Relaxed crystal structures

BaSr2SnSe4 (P4/mmm), relaxed in r2SCAN:
{"group": "P4/mmm", "cell": {"a": 6.323, "c": 6.334}, "sites": [["Sn", "1a", 0, 0, 0], ["Ba", "1c", 0.5, 0.5, 0], ["Sr", "2e", 0, 0.5, 0.5], ["Se", "2f", 0, 0.5, 0], ["Se", "1b", 0, 0, 0.5], ["Se", "1d", 0.5, 0.5, 0.5]]}

Sr2CaSnSe4 (P4/mmm), relaxed in r2SCAN:
{"group": "P4/mmm", "cell": {"a": 6.141, "c": 6.135}, "sites": [["Sn", "1a", 0, 0, 0], ["Ca", "1c", 0.5, 0.5, 0], ["Sr", "2e", 0, 0.5, 0.5], ["Se", "2f", 0, 0.5, 0], ["Se", "1b", 0, 0, 0.5], ["Se", "1d", 0.5, 0.5, 0.5]]}

Sr2CaSnSe4 (Cm), relaxed in r2SCAN:
{"group": "Cm", "cell": {"a": 8.734, "b": 8.723, "c": 6.182, "beta": 90.13}, "sites": [["Sn", "2a", 0.0163, 0, 0.0165], ["Ca", "2a", 0.4941, 0, -0.0016], ["Sr", "4b", 0.2481, 0.2502, 0.4968], ["Se", "4b", 0.2351, 0.2372, -0.0018], ["Se", "2a", -0.0004, 0, 0.4653], ["Se", "2a", 0.4984, 0, 0.4992]]}

Sr2CaSnSe4 (Cm), relaxed in r2SCAN:
{"group": "Im", "cell": {"a": 8.714, "b": 8.723, "c": 12.327, "beta": 89.96}, "sites": [["Sn", "2a", 0.0163, 0, 0.0083], ["Sn", "2a", 0.0137, 0, 0.5053], ["Sr", "2a", 0.4978, 0, 0.9976], ["Sr", "2a", 0.4968, 0, 0.4977], ["Ca", "4b", 0.2462, 0.2485, 0.2465], ["Sr", "4b", 0.2464, 0.2489, 0.7474], ["Se", "4b", 0.2349, 0.2363, 0.0026], ["Se", "4b", 0.2339, 0.2357, 0.4934], ["Se", "2a", 0.006, 0, 0.2367], ["Se", "2a", 0.9881, 0, 0.7349], ["Se", "2a", 0.4894, 0, 0.2479], ["Se", "2a", 0.5066, 0, 0.7479]]}

BaSr2SnSe4 (Cm), relaxed in r2SCAN:
{"group": "Im", "cell": {"a": 9.027, "b": 9.019, "c": 12.754, "beta": 90.43}, "sites": [["Sn", "2a", 0.03, 0, 0.015], ["Sn", "2a", 0.0348, 0, 0.5203], ["Sr", "2a", 0.5043, 0, 1.0077], ["Sr", "2a", 0.5058, 0, 0.5079], ["Ba", "4b", 0.2597, 0.2499, 0.2571], ["Sr", "4b", 0.2593, 0.2496, 0.7559], ["Se", "4b", 0.2365, 0.2282, 1.0027], ["Se", "4b", 0.2387, 0.2294, 0.5123], ["Se", "2a", 1.0014, 0, 0.2313], ["Se", "2a", 0.021, 0, 0.7356], ["Se", "2a", 0.5199, 0, 0.2581], ["Se", "2a", 0.501, 0, 0.7584]]}
